Relaxed structures from a DFT study of N on P's site in In4AsP3 (P-43m)

They can include metastable forms and reference structures, such as a clean host or a free molecule. Learned potentials proposed many of the starting structures, and made any amorphous part.

A periodic cell (As6In24NP17), relaxed in r2SCAN+rVV10:
48
Lattice="-5.9341 -5.9341 5.9341 -5.9341 5.9341 5.9341 -5.9341 0 -11.8683" pbc="T T T"
P -8.83 0.069 -8.899
In -7.259 1.686 -7.614
In -10.324 -1.461 -7.458
As -5.938 0.066 -6.005
P -8.834 2.962 -5.981
As -11.856 -5.866 -5.871
P -8.964 -2.972 -5.897
As -11.875 -0.069 -5.878
In -7.449 -1.467 -4.49
In -10.333 1.503 -4.47
In -10.538 -4.242 -4.257
In -13.198 -1.68 -4.253
N -11.87 -2.964 -2.97
P -14.771 -0.061 -2.968
P -8.966 -0.065 -2.977
P -2.966 0.012 -2.967
P -11.866 2.953 -2.974
P -5.961 2.972 -2.957
In -10.542 -1.68 -1.69
In -7.443 -4.421 -1.523
In -16.282 -1.467 -1.455
In -4.433 -1.525 -1.528
In -13.4 1.505 -1.476
In -7.479 1.465 -1.527
In -10.359 4.427 -1.512
P -8.963 -2.959 -0.071
As -11.859 -0.064 -0.064
As -5.929 0 -0.011
P -8.9 2.956 -0.004
In -10.37 -4.417 1.5
In -13.406 -1.462 1.511
In -7.454 -1.53 1.458
In -1.506 -1.503 1.5
In -10.356 1.458 1.475
In -4.424 1.516 1.514
In -7.439 4.41 1.524
P -5.903 -2.961 2.945
P -11.874 2.966 2.906
P -8.898 -0.037 2.965
P -14.901 0.065 2.954
P -5.927 2.966 3.02
In -7.425 -4.415 4.427
In -10.344 -1.533 4.465
In -7.442 1.458 4.456
As -11.874 -0.006 5.934
P -8.901 2.958 5.932
P -8.836 -2.96 5.995
In -10.326 1.462 7.445

A periodic cell (As6In24NP17, charge +2), relaxed in r2SCAN+rVV10:
48
Lattice="-5.9341 -5.9341 5.9341 -5.9341 5.9341 5.9341 -5.9341 0 -11.8683" pbc="T T T"
P -8.761 0.103 -8.973
In -7.064 1.438 -7.56
In -10.24 -1.429 -7.54
P -8.807 -2.912 -6.052
P -8.821 2.853 -6.121
As -11.775 0.027 -5.994
As -6 -0.024 -5.719
In -10.326 -4.404 -4.759
In -10.274 1.495 -4.439
In -7.494 -1.575 -4.322
In -4.406 1.488 -4.335
P -11.781 3.018 -3.032
P -9.017 -0.129 -2.923
P -2.962 -0.033 -2.933
P -6.03 2.925 -2.916
P -9.732 -5.1 -2.479
N -11.007 -3.81 -2.54
In -13.302 1.52 -1.631
In -10.341 -1.872 -1.545
In -4.45 -1.551 -1.519
In -7.561 1.424 -1.479
In -7.528 -4.323 -1.363
In -10.483 4.51 -1.4
As -11.82 -0.071 -0.168
As -5.918 0.013 -0.025
P -8.96 2.987 -0.034
P -8.871 -2.898 0.232
In -13.142 -1.777 1.194
In -10.393 1.481 1.467
In -4.414 1.527 1.475
In -7.484 4.403 1.501
In -7.395 -1.375 1.589
P -5.936 2.961 2.925
P -5.89 -2.893 2.966
P -8.933 0.055 2.989
P -11.906 2.886 2.991
In -7.414 -4.393 4.339
In -10.445 -1.463 4.366
In -7.445 1.556 4.417
In -4.411 4.393 4.37
P -8.947 -2.974 5.826
As -5.967 5.91 5.837
As -11.944 -0.013 5.922
P -8.908 2.964 5.937
In -7.743 -1.19 7.064
In -10.44 1.544 7.389
In -7.431 4.415 7.405
P -8.939 0.04 8.871

A periodic cell (As6In24NP17, charge -2), relaxed in r2SCAN+rVV10:
48
Lattice="-5.9341 -5.9341 5.9341 -5.9341 5.9341 5.9341 -5.9341 0 -11.8683" pbc="T T T"
In -7.431 -1.445 -10.348
In -7.421 1.707 -7.633
In -10.355 -1.509 -7.377
As -5.932 0.122 -6.048
P -8.876 -2.976 -5.927
P -8.912 2.977 -5.946
As -11.919 -0.087 -5.809
As -11.784 -5.755 -5.73
In -7.432 -1.407 -4.515
In -10.352 1.517 -4.425
In -13.388 -1.681 -4.217
In -10.399 -4.02 -4.019
N -12.159 -2.956 -2.98
P -8.907 0.013 -2.974
P -11.87 2.982 -2.969
P -14.854 0.009 -2.93
P -2.964 -0.002 -2.928
In -10.408 -1.91 -1.926
In -7.479 -4.41 -1.52
In -4.46 -1.532 -1.513
In -13.342 1.486 -1.474
In -7.469 1.536 -1.538
In -10.337 4.457 -1.535
In -16.338 -1.401 -1.388
As -11.748 -0.163 -0.189
P -8.903 -2.936 0.006
As -5.968 0.007 0.003
P -8.914 2.979 0.016
In -13.336 -1.48 1.445
In -10.406 1.435 1.431
In -10.323 -4.418 1.495
In -7.453 -1.521 1.539
In -4.453 1.513 1.53
In -7.437 4.422 1.541
P -11.848 -2.959 2.947
P -14.813 -0.007 2.922
P -11.889 2.97 2.898
P -5.947 -2.966 3.03
P -8.914 0.017 2.983
P -2.998 0.014 2.997
P -5.937 2.986 3.051
In -10.376 -1.5 4.442
In -7.433 -4.451 4.514
In -7.436 1.465 4.502
P -8.929 -2.956 5.96
As -11.874 0.024 5.951
P -8.904 2.987 5.963
In -10.363 1.52 7.488

A periodic cell (As6In24NP17, charge -1, atomic moments summing to 0.5 μB), relaxed in r2SCAN+rVV10:
48
Lattice="-5.9341 -5.9341 5.9341 -5.9341 5.9341 5.9341 -5.9341 0 -11.8683" pbc="T T T"
In -7.446 -1.471 -10.353
P -8.858 0.06 -8.861
In -7.271 1.709 -7.617
In -10.345 -1.467 -7.419
As -5.97 0.073 -5.987
P -8.864 2.955 -5.963
As -11.844 -5.864 -5.869
P -8.958 -2.98 -5.886
As -11.903 -0.059 -5.857
In -7.473 -1.455 -4.466
In -10.358 1.514 -4.447
In -10.543 -4.232 -4.223
In -13.212 -1.685 -4.21
N -11.879 -2.96 -2.954
P -5.955 -2.949 -3.002
P -14.792 -0.025 -2.966
P -8.967 -0.031 -2.951
P -2.975 0.012 -2.958
P -11.88 2.977 -2.957
P -5.956 2.976 -2.971
In -10.544 -1.678 -1.69
In -7.471 -4.406 -1.514
In -16.284 -1.46 -1.457
In -4.445 -1.512 -1.506
In -13.398 1.513 -1.465
In -7.476 1.489 -1.523
In -10.37 4.457 -1.498
P -8.957 -2.927 -0.043
As -11.847 -0.046 -0.048
As -5.942 0.015 0.009
P -8.911 2.974 0.005
In -10.367 -4.417 1.492
In -13.406 -1.465 1.5
In -7.457 -1.52 1.496
In -10.374 1.482 1.492
In -4.414 1.52 1.523
In -7.436 4.424 1.526
P -14.889 0.052 2.948
P -5.931 -2.958 2.989
P -8.909 -0.008 2.98
P -5.929 2.973 3.015
In -7.453 -4.419 4.462
In -10.365 -1.523 4.459
In -7.439 1.475 4.472
As -11.881 0.02 5.937
P -8.904 2.976 5.949
P -8.861 -2.928 5.996
In -10.348 1.494 7.47

A periodic cell (As6In24NP17, charge +1, atomic moments summing to 0.5 μB), relaxed in r2SCAN+rVV10:
48
Lattice="-5.9341 -5.9341 5.9341 -5.9341 5.9341 5.9341 -5.9341 0 -11.8683" pbc="T T T"
P -8.747 0.13 -8.941
In -10.227 -1.441 -7.548
In -7.037 1.497 -7.514
In -10.31 4.333 -7.484
P -8.792 -2.928 -6.062
As -11.764 0.015 -5.999
P -8.74 2.937 -6.044
As -5.977 -0.073 -5.755
In -10.382 -4.358 -4.777
In -10.228 1.513 -4.485
In -7.507 -1.563 -4.315
P -2.99 -0.012 -2.962
P -11.774 2.994 -3.05
P -6.069 2.981 -2.993
P -9.027 -0.118 -2.908
N -10.966 -3.844 -2.57
P -9.678 -5.159 -2.536
In -13.233 1.478 -1.599
In -10.372 -1.884 -1.535
In -4.436 -1.562 -1.533
In -7.498 1.453 -1.518
In -7.495 -4.358 -1.403
In -10.431 4.473 -1.447
As -11.887 -0.164 -0.092
As -5.912 -0.006 -0.035
P -8.933 2.963 -0.038
P -8.848 -2.929 0.195
In -10.405 1.44 1.411
In -4.412 1.504 1.472
In -7.489 4.414 1.497
In -10.394 -4.409 1.563
In -7.411 -1.39 1.571
In -13.588 -1.331 1.59
P -5.937 2.952 2.918
P -5.886 -2.9 2.953
P -8.946 0.037 2.987
P -11.886 2.879 2.965
In -7.414 -4.413 4.323
In -10.456 -1.522 4.352
In -7.442 1.53 4.406
P -8.929 -2.993 5.832
As -5.961 5.887 5.813
As -11.916 -0.027 5.919
P -8.888 2.964 5.938
In -7.739 -1.193 7.072
In -10.418 1.533 7.391
In -7.425 4.432 7.426
P -8.929 0.033 8.888

A periodic cell (As12In48NP35), relaxed in r2SCAN+rVV10:
96
Lattice="5.9341 11.8683 5.9341 5.9341 5.9341 -11.8683 -5.9341 11.8683 -5.9341" pbc="T T T"
In 1.323 19.49 -16.12
P 0 14.837 -14.836
P 2.897 17.866 -14.836
In 4.445 13.346 -13.35
In 1.511 16.297 -13.367
In 4.416 19.311 -13.377
In 4.382 25.2 -13.381
As 0.011 11.866 -11.86
P -2.955 14.844 -11.877
P 2.973 14.827 -11.865
As -0.004 17.864 -11.931
P 2.902 20.774 -11.933
As 5.926 23.732 -11.87
As 5.939 6.003 -11.803
P 3.036 8.913 -11.805
As 5.925 11.812 -11.809
In -1.488 16.324 -10.396
In 4.432 16.297 -10.361
In 1.512 19.305 -10.371
In 4.396 22.216 -10.396
In 7.437 25.24 -10.357
In 1.542 13.341 -10.342
In 4.614 10.192 -10.185
P 3.042 6.002 -8.903
P 0.003 8.906 -8.898
N 5.935 8.904 -8.9
P 3.034 11.807 -8.901
P 8.833 11.804 -8.901
P -2.98 11.872 -8.885
P -0.004 14.83 -8.902
P 5.937 14.833 -8.901
P 2.968 17.804 -8.901
P 8.901 17.813 -8.899
P 0.006 20.772 -8.907
P 5.937 20.783 -8.899
P 2.971 23.73 -8.909
In 4.614 7.619 -7.616
In 7.256 10.189 -7.618
In 1.514 10.367 -7.435
In -1.547 13.393 -7.406
In 4.428 13.37 -7.435
In 1.502 16.297 -7.439
In 7.441 16.298 -7.444
In 4.428 19.318 -7.439
In 10.361 19.314 -7.433
In 1.508 22.23 -7.439
In 7.477 22.223 -7.407
In 4.436 25.237 -7.445
P 3.034 8.901 -5.997
As 5.944 11.808 -5.996
As 0.016 5.934 -5.945
P -2.971 8.91 -5.924
As -0.008 11.87 -5.933
P -3.038 14.838 -5.875
P 2.97 14.836 -5.934
P 8.899 14.83 -5.938
As -0.005 17.808 -5.926
As 5.944 17.815 -5.934
P 2.965 20.773 -5.923
In 1.541 7.457 -4.469
In 7.441 13.338 -4.465
In -1.544 10.398 -4.408
In 4.428 10.368 -4.435
In 1.504 13.379 -4.428
In -1.519 16.297 -4.43
In 4.436 16.301 -4.43
In 10.36 16.299 -4.437
In 1.498 19.323 -4.409
In 7.455 19.317 -4.426
In 4.425 22.238 -4.414
P 0.006 2.972 -2.964
P -2.96 5.933 -2.961
P 2.975 5.94 -2.979
P 0.001 8.901 -2.976
P 2.976 11.877 -2.971
P -0.002 14.839 -2.966
P 5.969 14.841 -2.989
P 2.973 17.807 -2.965
P -0.024 20.772 -2.935
In 1.511 4.445 -1.506
In 4.432 7.446 -1.512
In 1.508 10.366 -1.513
In 4.45 13.388 -1.517
In 1.509 16.297 -1.509
In 7.491 16.332 -1.53
In 4.429 19.319 -1.501
In 1.486 22.26 -1.463
P 2.969 8.903 -0.001
As 0 11.876 -0.005
As 5.938 11.872 0.004
P 2.981 14.84 -0.005
In 1.51 7.437 1.5
In 4.425 10.366 1.512
In 1.509 13.387 1.504
In 7.447 13.387 1.505
In 4.439 16.302 1.506

A periodic cell (As6In24NP17), relaxed in HSE06:
48
Lattice="-5.9341 -5.9341 5.9341 -5.9341 5.9341 5.9341 -5.9341 0 -11.8683" pbc="T T T"
P -8.83 0.069 -8.899
In -7.259 1.686 -7.614
In -10.324 -1.461 -7.458
As -5.938 0.066 -6.005
P -8.834 2.962 -5.981
As -11.856 -5.866 -5.871
P -8.964 -2.972 -5.897
As -11.875 -0.069 -5.878
In -7.449 -1.467 -4.49
In -10.333 1.503 -4.47
In -10.538 -4.242 -4.257
In -13.198 -1.68 -4.253
N -11.87 -2.964 -2.97
P -14.771 -0.061 -2.968
P -8.966 -0.065 -2.977
P -2.966 0.012 -2.967
P -11.866 2.953 -2.974
P -5.961 2.972 -2.957
In -10.542 -1.68 -1.69
In -7.443 -4.421 -1.523
In -16.282 -1.467 -1.455
In -4.433 -1.525 -1.528
In -13.4 1.505 -1.476
In -7.479 1.465 -1.527
In -10.359 4.427 -1.512
P -8.963 -2.959 -0.071
As -11.859 -0.064 -0.064
As -5.929 0 -0.011
P -8.9 2.956 -0.004
In -10.37 -4.417 1.5
In -13.406 -1.462 1.511
In -7.454 -1.53 1.458
In -1.506 -1.503 1.5
In -10.356 1.458 1.475
In -4.424 1.516 1.514
In -7.439 4.41 1.524
P -5.903 -2.961 2.945
P -11.874 2.966 2.906
P -8.898 -0.037 2.965
P -14.901 0.065 2.954
P -5.927 2.966 3.02
In -7.425 -4.415 4.427
In -10.344 -1.533 4.465
In -7.442 1.458 4.456
As -11.874 -0.006 5.934
P -8.901 2.958 5.932
P -8.836 -2.96 5.995
In -10.326 1.462 7.445

A periodic cell (As6In24NP17, charge +2), relaxed in HSE06:
48
Lattice="-5.9341 -5.9341 5.9341 -5.9341 5.9341 5.9341 -5.9341 0 -11.8683" pbc="T T T"
P -8.758 0.107 -8.964
In -10.243 -1.432 -7.545
In -7.062 1.426 -7.543
P -8.833 2.84 -6.129
P -8.819 -2.912 -6.047
As -11.773 0.036 -6.007
As -5.997 -0.037 -5.713
In -10.328 -4.399 -4.735
In -10.282 1.493 -4.434
In -7.5 -1.577 -4.321
In -4.407 1.484 -4.338
P -11.79 3.014 -3.026
P -9.02 -0.128 -2.919
P -2.963 -0.034 -2.936
P -6.016 2.919 -2.909
P -9.739 -5.092 -2.465
N -11.015 -3.805 -2.52
In -13.307 1.519 -1.621
In -10.331 -1.873 -1.54
In -4.451 -1.544 -1.518
In -7.561 1.427 -1.478
In -7.529 -4.307 -1.366
In -10.489 4.508 -1.402
As -11.803 -0.069 -0.171
As -5.92 0.018 -0.024
P -8.96 2.992 -0.036
P -8.872 -2.899 0.237
In -13.092 -1.833 1.149
In -10.388 1.486 1.468
In -4.415 1.524 1.481
In -7.48 4.406 1.498
In -7.395 -1.38 1.588
P -5.934 2.963 2.929
P -5.891 -2.899 2.962
P -8.934 0.051 2.987
P -11.901 2.891 2.989
In -7.414 -4.398 4.339
In -10.443 -1.458 4.373
In -7.449 1.554 4.41
P -8.949 -2.982 5.826
As -5.964 5.917 5.842
As -11.95 -0.003 5.915
P -8.905 2.968 5.932
In -7.768 -1.16 7.03
In -10.437 1.546 7.383
In -7.43 4.419 7.405
P -8.939 0.046 8.868
In -10.345 -1.535 10.304

A periodic cell (As6In24NP17, charge -2), relaxed in HSE06:
48
Lattice="-5.9341 -5.9341 5.9341 -5.9341 5.9341 5.9341 -5.9341 0 -11.8683" pbc="T T T"
In -7.424 -1.443 -10.349
P -8.926 0.017 -8.873
In -7.419 1.711 -7.631
In -10.351 -1.504 -7.378
As -5.941 0.112 -6.043
P -8.877 -2.979 -5.933
P -8.911 2.981 -5.947
As -11.922 -0.083 -5.818
As -11.779 -5.754 -5.732
In -7.442 -1.415 -4.508
In -10.353 1.517 -4.429
In -13.384 -1.678 -4.216
In -10.403 -4.01 -4.015
N -12.172 -2.953 -2.977
P -8.909 0.019 -2.974
P -11.866 2.982 -2.966
P -14.854 0.011 -2.929
P -2.964 -0.003 -2.929
In -10.411 -1.909 -1.926
In -7.489 -4.409 -1.52
In -4.457 -1.534 -1.515
In -13.338 1.482 -1.472
In -7.465 1.537 -1.54
In -10.335 4.461 -1.533
In -16.338 -1.4 -1.389
As -11.744 -0.164 -0.18
P -8.904 -2.932 0.011
As -5.965 0.008 0
P -8.916 2.973 0.015
In -13.336 -1.48 1.448
In -10.407 1.435 1.436
In -10.324 -4.424 1.488
In -7.448 -1.522 1.537
In -4.452 1.513 1.53
In -7.439 4.42 1.539
P -11.842 -2.961 2.943
P -14.816 -0.007 2.917
P -11.892 2.967 2.904
P -5.942 -2.965 3.033
P -8.913 0.01 2.982
P -5.936 2.987 3.049
In -10.375 -1.502 4.444
In -7.429 -4.453 4.514
In -7.44 1.468 4.498
As -11.88 0.025 5.946
P -8.925 -2.958 5.961
P -8.903 2.986 5.966
In -10.367 1.518 7.485

A periodic cell (As6In24NP17, charge -1, net moment 1 μB), relaxed in HSE06:
48
Lattice="-5.9341 -5.9341 5.9341 -5.9341 5.9341 5.9341 -5.9341 0 -11.8683" pbc="T T T"
In -7.447 -1.479 -10.347
P -8.865 0.055 -8.872
In -7.278 1.713 -7.626
In -10.345 -1.467 -7.424
As -5.966 0.074 -5.991
P -8.867 2.962 -5.961
As -11.853 -5.865 -5.863
P -8.951 -2.968 -5.889
As -11.896 -0.055 -5.86
In -7.463 -1.456 -4.463
In -10.353 1.514 -4.443
In -10.542 -4.225 -4.222
In -13.215 -1.688 -4.212
N -11.88 -2.958 -2.956
P -5.95 -2.957 -2.996
P -14.799 -0.029 -2.961
P -8.956 -0.03 -2.955
P -2.974 0.018 -2.957
P -11.876 2.974 -2.957
P -5.954 2.977 -2.963
In -10.541 -1.684 -1.695
In -7.465 -4.411 -1.507
In -16.29 -1.46 -1.454
In -4.443 -1.51 -1.51
In -13.404 1.515 -1.471
In -7.475 1.491 -1.517
In -10.371 4.454 -1.5
As -11.858 -0.05 -0.054
P -8.952 -2.937 -0.038
As -5.94 0.012 0.009
P -8.912 2.974 0.005
In -10.37 -4.414 1.495
In -13.408 -1.467 1.508
In -7.461 -1.516 1.496
In -10.378 1.48 1.486
In -4.419 1.523 1.526
In -7.441 4.425 1.528
P -5.929 -2.956 2.979
P -8.911 -0.004 2.977
P -14.886 0.053 2.958
P -5.936 2.975 3.015
In -7.446 -4.412 4.458
In -10.359 -1.518 4.459
In -7.441 1.477 4.472
As -11.877 0.014 5.944
P -8.906 2.977 5.947
P -8.868 -2.94 5.99
In -10.342 1.494 7.47

A periodic cell (As6In24NP17, charge +1, net moment 1 μB), relaxed in HSE06:
48
Lattice="-5.9341 -5.9341 5.9341 -5.9341 5.9341 5.9341 -5.9341 0 -11.8683" pbc="T T T"
P -8.74 0.111 -8.942
In -10.236 -1.441 -7.547
In -7.055 1.475 -7.495
In -10.307 4.355 -7.475
P -8.815 -2.925 -6.051
P -8.755 2.908 -6.055
As -11.774 0.034 -6.012
As -5.961 -0.084 -5.757
In -10.371 -4.359 -4.723
In -10.244 1.507 -4.466
In -4.435 1.498 -4.367
In -7.504 -1.561 -4.329
P -2.969 -0.028 -2.958
P -6.033 2.939 -2.989
P -11.786 2.988 -3.039
P -9.021 -0.121 -2.91
P -9.719 -5.113 -2.509
N -11.013 -3.801 -2.533
In -13.262 1.485 -1.59
In -10.366 -1.868 -1.518
In -4.444 -1.551 -1.534
In -7.502 1.447 -1.516
In -10.42 4.48 -1.468
In -7.507 -4.352 -1.419
As -11.882 -0.154 -0.099
As -5.91 0.003 -0.023
P -8.934 2.965 -0.046
P -8.847 -2.932 0.196
In -10.411 1.449 1.414
In -13.495 -1.451 1.539
In -4.399 1.507 1.487
In -7.478 4.41 1.482
In -7.41 -1.398 1.572
P -5.921 2.971 2.917
P -5.894 -2.901 2.959
P -8.945 0.041 2.978
P -11.89 2.886 2.961
In -7.409 -4.42 4.334
In -10.459 -1.513 4.341
In -7.442 1.548 4.383
P -8.934 -2.988 5.828
As -5.947 5.902 5.836
As -11.919 -0.017 5.903
P -8.894 2.963 5.924
In -7.757 -1.17 7.044
In -10.425 1.544 7.388
In -7.42 4.421 7.411
P -8.933 0.04 8.876

A periodic cell (As6In24NP17), relaxed in DD-RSH-CAM:
48
Lattice="-5.9341 -5.9341 5.9341 -5.9341 5.9341 5.9341 -5.9341 0 -11.8683" pbc="T T T"
P -8.829 0.07 -8.9
In -7.253 1.697 -7.623
In -10.324 -1.462 -7.463
As -5.939 0.068 -6.007
P -8.835 2.965 -5.982
As -11.862 -5.868 -5.873
P -8.964 -2.966 -5.897
As -11.869 -0.069 -5.878
In -7.448 -1.468 -4.485
In -10.331 1.506 -4.465
In -10.544 -4.239 -4.257
In -13.188 -1.684 -4.246
N -11.864 -2.963 -2.972
P -14.77 -0.066 -2.964
P -8.964 -0.066 -2.979
P -2.965 0.012 -2.972
P -11.868 2.954 -2.972
P -5.961 2.97 -2.954
In -10.547 -1.682 -1.695
In -7.441 -4.421 -1.523
In -16.284 -1.469 -1.457
In -4.427 -1.523 -1.531
In -13.404 1.506 -1.478
In -7.48 1.464 -1.524
In -10.359 4.428 -1.512
P -8.964 -2.963 -0.075
As -11.866 -0.066 -0.065
As -5.93 -0.006 -0.01
P -8.901 2.957 -0.005
In -10.369 -4.414 1.5
In -13.411 -1.461 1.517
In -7.461 -1.532 1.461
In -1.507 -1.505 1.503
In -10.358 1.459 1.472
In -4.425 1.514 1.515
In -7.438 4.41 1.523
P -5.907 -2.964 2.943
P -11.87 2.964 2.909
P -8.902 -0.034 2.963
P -14.904 0.069 2.958
P -5.929 2.964 3.018
In -7.43 -4.413 4.426
In -10.34 -1.534 4.465
In -7.442 1.458 4.455
As -11.869 -0.006 5.936
P -8.899 2.956 5.93
P -8.836 -2.963 6.001
In -10.32 1.464 7.449

A periodic cell (As6In24NP17, charge +2), relaxed in DD-RSH-CAM:
48
Lattice="-5.9341 -5.9341 5.9341 -5.9341 5.9341 5.9341 -5.9341 0 -11.8683" pbc="T T T"
P -8.752 0.115 -8.963
In -7.054 1.438 -7.55
In -10.238 -1.428 -7.548
P -8.813 -2.908 -6.052
P -8.829 2.839 -6.131
As -11.769 0.032 -6.001
As -6.001 -0.035 -5.714
In -10.329 -4.394 -4.744
In -10.276 1.495 -4.433
In -7.502 -1.578 -4.315
In -4.409 1.488 -4.336
P -11.784 3.016 -3.028
P -9.031 -0.133 -2.915
P -2.964 -0.034 -2.935
P -6.025 2.92 -2.909
P -9.741 -5.09 -2.47
N -11.014 -3.805 -2.534
In -13.303 1.52 -1.624
In -10.341 -1.882 -1.544
In -4.451 -1.548 -1.521
In -7.566 1.423 -1.481
In -7.531 -4.311 -1.368
In -10.484 4.511 -1.405
As -11.806 -0.072 -0.173
As -5.918 0.02 -0.028
P -8.96 2.991 -0.038
P -8.872 -2.896 0.236
In -13.117 -1.813 1.167
In -10.389 1.483 1.464
In -4.414 1.525 1.483
In -7.482 4.404 1.499
In -7.394 -1.376 1.589
P -5.934 2.964 2.931
P -5.889 -2.895 2.964
P -8.935 0.054 2.99
P -11.901 2.885 2.988
In -7.413 -4.397 4.336
In -10.443 -1.463 4.37
In -7.446 1.553 4.414
In -4.41 4.398 4.373
P -8.947 -2.984 5.827
As -5.968 5.914 5.843
As -11.948 -0.007 5.914
P -8.906 2.966 5.934
In -7.756 -1.176 7.047
In -10.437 1.544 7.386
In -7.432 4.417 7.409
P -8.937 0.043 8.872

A periodic cell (As6In24NP17, charge -2), relaxed in DD-RSH-CAM:
48
Lattice="-5.9341 -5.9341 5.9341 -5.9341 5.9341 5.9341 -5.9341 0 -11.8683" pbc="T T T"
In -7.426 -1.441 -10.347
P -8.925 0.018 -8.867
In -7.411 1.717 -7.637
In -10.35 -1.506 -7.376
As -5.943 0.115 -6.046
P -8.879 -2.986 -5.93
P -8.91 2.974 -5.949
As -11.924 -0.086 -5.814
As -11.775 -5.753 -5.73
In -7.445 -1.414 -4.51
In -10.354 1.516 -4.426
In -13.376 -1.685 -4.209
In -10.409 -4.015 -4.019
N -12.159 -2.954 -2.977
P -8.913 0.015 -2.968
P -11.868 2.982 -2.965
P -14.851 0.009 -2.932
P -2.965 -0.003 -2.929
In -10.417 -1.904 -1.921
In -7.494 -4.407 -1.522
In -4.458 -1.536 -1.516
In -13.338 1.48 -1.472
In -7.467 1.539 -1.541
In -10.335 4.461 -1.536
In -16.334 -1.401 -1.389
As -11.74 -0.166 -0.181
P -8.909 -2.925 0.008
As -5.965 0.01 -0.001
P -8.918 2.975 0.016
In -13.338 -1.482 1.445
In -10.407 1.435 1.436
In -10.323 -4.424 1.487
In -7.448 -1.521 1.539
In -4.449 1.514 1.532
In -7.439 4.419 1.54
P -11.843 -2.961 2.94
P -14.819 -0.005 2.91
P -11.895 2.967 2.901
P -5.943 -2.966 3.035
P -8.914 0.011 2.983
P -5.934 2.987 3.051
In -10.376 -1.503 4.444
In -7.43 -4.453 4.516
In -7.438 1.467 4.498
As -11.882 0.028 5.945
P -8.923 -2.954 5.962
P -8.902 2.987 5.966
In -10.366 1.519 7.487

A periodic cell (As6In24NP17, charge -1, net moment 1 μB), relaxed in DD-RSH-CAM:
48
Lattice="-5.9341 -5.9341 5.9341 -5.9341 5.9341 5.9341 -5.9341 0 -11.8683" pbc="T T T"
In -7.447 -1.478 -10.346
P -8.863 0.057 -8.868
In -7.274 1.717 -7.63
In -10.343 -1.468 -7.423
As -5.969 0.076 -5.992
P -8.865 2.957 -5.963
As -11.85 -5.863 -5.861
P -8.954 -2.973 -5.887
As -11.898 -0.058 -5.857
In -7.466 -1.455 -4.464
In -10.352 1.514 -4.443
In -10.546 -4.221 -4.218
In -13.211 -1.692 -4.207
N -11.88 -2.959 -2.956
P -5.952 -2.956 -2.999
P -14.796 -0.031 -2.964
P -8.959 -0.032 -2.952
P -2.974 0.018 -2.957
P -11.876 2.973 -2.957
P -5.954 2.977 -2.964
In -10.546 -1.688 -1.7
In -7.468 -4.409 -1.509
In -16.287 -1.46 -1.453
In -4.443 -1.511 -1.511
In -13.405 1.515 -1.472
In -7.477 1.492 -1.519
In -10.37 4.455 -1.502
As -11.855 -0.053 -0.056
P -8.955 -2.933 -0.041
As -5.939 0.014 0.01
P -8.913 2.974 0.005
In -10.369 -4.413 1.494
In -13.41 -1.467 1.507
In -7.462 -1.517 1.496
In -10.378 1.48 1.486
In -4.417 1.525 1.528
In -7.441 4.423 1.53
P -5.929 -2.955 2.98
P -8.911 -0.005 2.977
P -14.889 0.055 2.954
P -5.934 2.975 3.018
In -7.447 -4.411 4.459
In -10.359 -1.52 4.459
In -7.441 1.476 4.472
As -11.877 0.015 5.944
P -8.905 2.978 5.947
P -8.864 -2.935 5.993
In -10.341 1.495 7.471

A periodic cell (As6In24NP17, charge +1, net moment 1 μB), relaxed in DD-RSH-CAM:
48
Lattice="-5.9341 -5.9341 5.9341 -5.9341 5.9341 5.9341 -5.9341 0 -11.8683" pbc="T T T"
P -8.735 0.127 -8.938
In -10.226 -1.436 -7.55
In -7.035 1.495 -7.51
In -10.305 4.346 -7.469
P -8.802 -2.922 -6.059
As -11.765 0.025 -6.002
P -8.736 2.918 -6.047
As -5.966 -0.081 -5.762
In -10.379 -4.344 -4.738
In -10.232 1.51 -4.471
In -4.449 1.51 -4.369
In -7.508 -1.558 -4.321
P -2.979 -0.023 -2.963
P -11.781 2.987 -3.045
P -6.056 2.962 -2.994
P -9.033 -0.123 -2.901
N -11.001 -3.811 -2.557
P -9.717 -5.118 -2.513
In -13.25 1.481 -1.59
In -10.38 -1.888 -1.532
In -4.442 -1.557 -1.536
In -7.505 1.448 -1.519
In -10.417 4.476 -1.47
In -7.503 -4.358 -1.422
As -11.888 -0.171 -0.093
As -5.909 0.003 -0.03
P -8.935 2.962 -0.043
P -8.85 -2.932 0.19
In -10.412 1.441 1.409
In -4.402 1.507 1.485
In -7.482 4.407 1.488
In -13.54 -1.403 1.565
In -7.412 -1.396 1.569
P -5.926 2.963 2.924
P -5.887 -2.898 2.957
P -8.947 0.038 2.982
P -11.887 2.882 2.956
In -7.408 -4.42 4.326
In -10.458 -1.518 4.346
In -7.442 1.537 4.396
P -8.929 -2.995 5.827
As -5.949 5.899 5.831
As -11.919 -0.022 5.908
P -8.891 2.964 5.93
In -7.748 -1.184 7.061
In -10.42 1.537 7.39
In -7.422 4.426 7.418
P -8.931 0.036 8.889
